Relaxed surfaces of Ti6GaGe (P-6m2)

Miller indices refer to the conventional cell with roughly a = 5.7 Å, c = 4.6 Å. A slab's termination, or an adsorbate's site, needn't be the most stable one. Unless it was free, the lattice is the bulk crystal's, which may come from another functional.

A (0001) slab with F added as an adsorbate (FGa6Ge6Ti36), relaxed in RPBE with the first 24 atoms held:
49
Lattice="0 9.9593 0 -8.625 4.9796 0 0 0 21.6891" pbc="T T F"
Ge -5.75 3.32 5.993
Ge 0 3.32 5.993
Ge -2.875 8.299 5.993
Ti -1.406 0.812 6.191
Ti -2.875 3.356 6.191
Ti -7.219 5.792 6.191
Ti -4.281 5.792 6.191
Ti -1.469 5.792 6.191
Ti -5.75 8.335 6.191
Ti 0 8.335 6.191
Ti -7.156 10.771 6.191
Ti -4.344 10.771 6.191
Ga 0 0 8.43
Ti -4.346 2.509 8.43
Ti -1.404 2.509 8.43
Ti -5.75 4.941 8.43
Ti 0 4.941 8.43
Ga -2.875 4.98 8.43
Ti -7.221 7.489 8.43
Ti -4.279 7.489 8.43
Ti -1.471 7.489 8.43
Ti -2.875 9.921 8.43
Ga -5.75 9.959 8.43
Ti -7.154 12.468 8.43
Ti -1.427 0.824 10.82
Ge -5.75 3.321 10.757
Ti -2.875 3.332 10.82
Ti -7.201 5.802 10.845
Ti -4.298 5.801 10.845
Ti -1.448 5.803 10.82
Ge -8.623 8.299 10.758
Ti -5.75 8.316 10.845
Ge -2.876 8.299 10.757
Ti 0 8.312 10.82
Ti -7.177 10.783 10.82
Ti -4.323 10.783 10.82
Ti -4.369 2.538 13.028
Ti -1.367 2.515 13.028
Ti -5.75 4.912 13.023
Ti -7.245 7.503 13.024
Ti -4.254 7.503 13.023
Ti -1.507 7.495 13.028
Ti -8.612 9.886 13.028
Ti -2.888 9.886 13.028
Ti -7.13 12.497 13.028
Ga -2.823 4.95 13.165
Ga -0.052 9.929 13.165
Ga -5.75 10.019 13.165
F -5.749 6.639 14.273

A (0001) slab with F added as an adsorbate (FGa6Ge6Ti36), relaxed in RPBE with the first 24 atoms held:
49
Lattice="0 9.9593 0 -8.625 4.9796 0 0 0 21.6891" pbc="T T F"
Ga 0 0 6.026
Ga -2.875 4.98 6.026
Ga -5.75 9.959 6.026
Ti -4.362 2.519 6.198
Ti -1.388 2.519 6.198
Ti -5.75 4.922 6.198
Ti 0 4.922 6.198
Ti -7.237 7.498 6.198
Ti -4.263 7.498 6.198
Ti -1.487 7.498 6.198
Ti -2.875 9.902 6.198
Ti -7.138 12.478 6.198
Ti -1.413 0.816 8.43
Ge -5.75 3.32 8.43
Ti -2.875 3.348 8.43
Ge 0 3.32 8.43
Ti -7.212 5.796 8.43
Ti -4.288 5.796 8.43
Ti -1.462 5.796 8.43
Ti -5.75 8.327 8.43
Ge -2.875 8.299 8.43
Ti 0 8.327 8.43
Ti -7.163 10.775 8.43
Ti -4.337 10.775 8.43
Ga 0 0 10.771
Ti -4.344 2.509 10.812
Ti -1.405 2.507 10.812
Ti -5.75 4.941 10.847
Ga -2.874 4.979 10.771
Ti -7.221 7.489 10.847
Ti -4.279 7.489 10.847
Ti -1.47 7.487 10.812
Ti -8.624 9.922 10.812
Ti -2.876 9.922 10.812
Ga -5.75 9.96 10.771
Ti -7.156 12.469 10.812
Ti -1.391 0.819 13.03
Ti -2.888 3.365 13.031
Ti -7.241 5.778 13.033
Ti -4.258 5.778 13.032
Ti -1.484 5.798 13.031
Ti -5.75 8.361 13.033
Ti -7.154 10.754 13.03
Ti -4.345 10.754 13.031
Ti -8.611 13.325 13.031
Ge -0.054 3.351 13.206
Ge -2.821 8.33 13.206
Ge -5.75 13.217 13.206
F -5.749 6.639 14.291
